Relaxed structures: F-43m BAs(110) on P21/c As2Se3(010)

6 cells of BAs(110) on 2 of As2Se3(010), with [1-1-1] along [100]; the film is strained by +4.3% and +3.2% in the plane and −0.9% along its normal. The learned potential PET-MAD placed the film on the substrate, for up to three pairs of terminations. DFT then relaxed up to 6 Å on each side of the interface, with the rest of the substrate held and the rest of the film rigid, and the same atoms of each slab alone.

The strained slab of F-43m BAs(110) alone (84 As and 84 B atoms), relaxed in r2SCAN+rVV10:
168
Lattice="8.6126 0 0 -0.1093 12.1222 0 0 0 35.84" pbc="T T F"
As 5.24 0.847 6.973
As 8.093 2.867 6.973
As 2.334 4.888 6.973
As 5.187 6.909 6.972
As 8.04 8.928 6.973
As 2.279 10.949 6.973
B 7.242 1.052 7.48
B 1.482 3.074 7.482
B 4.335 5.094 7.481
B 7.189 7.113 7.48
B 1.428 9.134 7.481
B 4.28 11.154 7.481
As 2.402 1.793 8.711
B 4.515 1.844 8.717
As 5.255 3.813 8.711
B 7.368 3.864 8.717
As 8.108 5.833 8.711
B 1.608 5.884 8.717
As 2.347 7.853 8.711
B 4.461 7.905 8.716
As 5.201 9.873 8.711
B 7.314 9.925 8.717
B 1.554 11.946 8.717
As 8.053 11.894 8.711
As 5.245 0.83 10.385
B 7.385 0.847 10.391
As 8.097 2.85 10.385
B 1.624 2.868 10.391
As 2.337 4.87 10.385
B 4.477 4.888 10.391
As 5.19 6.891 10.385
B 7.33 6.908 10.391
B 1.569 8.929 10.391
As 8.042 8.911 10.385
As 2.282 10.931 10.385
B 4.423 10.949 10.391
As 2.366 1.838 12.06
B 4.51 1.848 12.06
As 5.219 3.858 12.06
B 7.362 3.868 12.06
B 1.603 5.888 12.06
As 8.071 5.879 12.06
As 2.311 7.899 12.06
B 4.455 7.909 12.06
As 5.164 9.919 12.06
B 7.308 9.929 12.06
B 1.548 11.949 12.06
As 8.017 11.94 12.06
As 5.246 0.828 13.734
B 7.39 0.837 13.735
As 8.099 2.848 13.734
B 1.63 2.858 13.735
As 2.339 4.869 13.734
B 4.482 4.878 13.735
As 5.191 6.889 13.734
B 7.335 6.898 13.735
B 1.575 8.919 13.735
As 8.044 8.909 13.734
As 2.284 10.93 13.734
B 4.428 10.939 13.735
As 2.366 1.838 15.409
B 4.51 1.848 15.409
As 5.219 3.858 15.409
B 7.362 3.868 15.409
B 1.603 5.888 15.409
As 8.071 5.879 15.409
As 2.311 7.899 15.409
B 4.455 7.909 15.409
As 5.164 9.919 15.409
B 7.308 9.929 15.409
B 1.548 11.949 15.409
As 8.017 11.94 15.409
As 5.246 0.828 17.083
B 7.39 0.837 17.083
As 8.099 2.848 17.083
B 1.63 2.858 17.083
As 2.339 4.869 17.083
B 4.482 4.878 17.083
As 5.191 6.889 17.083
B 7.335 6.898 17.083
B 1.575 8.919 17.083
As 8.044 8.909 17.083
As 2.284 10.93 17.083
B 4.428 10.939 17.083
As 2.366 1.838 18.757
B 4.51 1.848 18.758
As 5.219 3.858 18.757
B 7.362 3.868 18.758
B 1.603 5.888 18.758
As 8.071 5.879 18.757
As 2.311 7.899 18.757
B 4.455 7.909 18.758
As 5.164 9.919 18.757
B 7.308 9.929 18.758
B 1.548 11.949 18.758
As 8.017 11.94 18.757
As 5.246 0.828 20.432
B 7.39 0.837 20.432
As 8.099 2.848 20.432
B 1.63 2.858 20.432
As 2.339 4.869 20.432
B 4.482 4.878 20.432
As 5.191 6.889 20.432
B 7.335 6.898 20.432
B 1.575 8.919 20.432
As 8.044 8.909 20.432
As 2.284 10.93 20.432
B 4.428 10.939 20.432
As 2.366 1.838 22.106
B 4.51 1.848 22.106
As 5.219 3.858 22.106
B 7.362 3.868 22.106
B 1.603 5.888 22.106
As 8.071 5.879 22.106
As 2.311 7.899 22.106
B 4.455 7.909 22.106
As 5.164 9.919 22.106
B 7.308 9.929 22.106
B 1.548 11.949 22.106
As 8.017 11.94 22.106
As 5.246 0.828 23.78
B 7.39 0.837 23.78
As 8.099 2.848 23.78
B 1.63 2.858 23.78
As 2.339 4.869 23.78
B 4.482 4.878 23.78
As 5.191 6.889 23.78
B 7.335 6.898 23.78
B 1.575 8.919 23.78
As 8.044 8.909 23.78
As 2.284 10.93 23.78
B 4.428 10.939 23.78
B 4.506 1.855 25.449
B 7.358 3.876 25.449
B 1.598 5.896 25.449
B 4.451 7.916 25.449
B 7.304 9.937 25.449
B 1.544 11.957 25.449
As 2.362 1.847 25.451
As 5.215 3.868 25.451
As 8.067 5.888 25.451
As 2.307 7.908 25.451
As 5.16 9.929 25.451
As 8.012 11.949 25.451
As 5.28 0.785 27.137
B 7.391 0.838 27.132
As 8.132 2.806 27.137
B 1.631 2.858 27.132
As 2.372 4.826 27.137
B 4.484 4.878 27.132
As 5.225 6.846 27.137
B 7.336 6.899 27.132
B 1.576 8.919 27.132
As 8.078 8.867 27.137
As 2.318 10.887 27.137
B 4.429 10.939 27.132
B 1.511 0.034 28.378
B 4.364 2.055 28.378
B 7.217 4.075 28.378
B 1.456 6.095 28.378
B 4.309 8.116 28.378
B 7.162 10.136 28.378
As 2.364 1.851 28.865
As 5.216 3.872 28.865
As 8.069 5.892 28.865
As 2.309 7.913 28.865
As 5.162 9.933 28.865
As 8.014 11.953 28.865
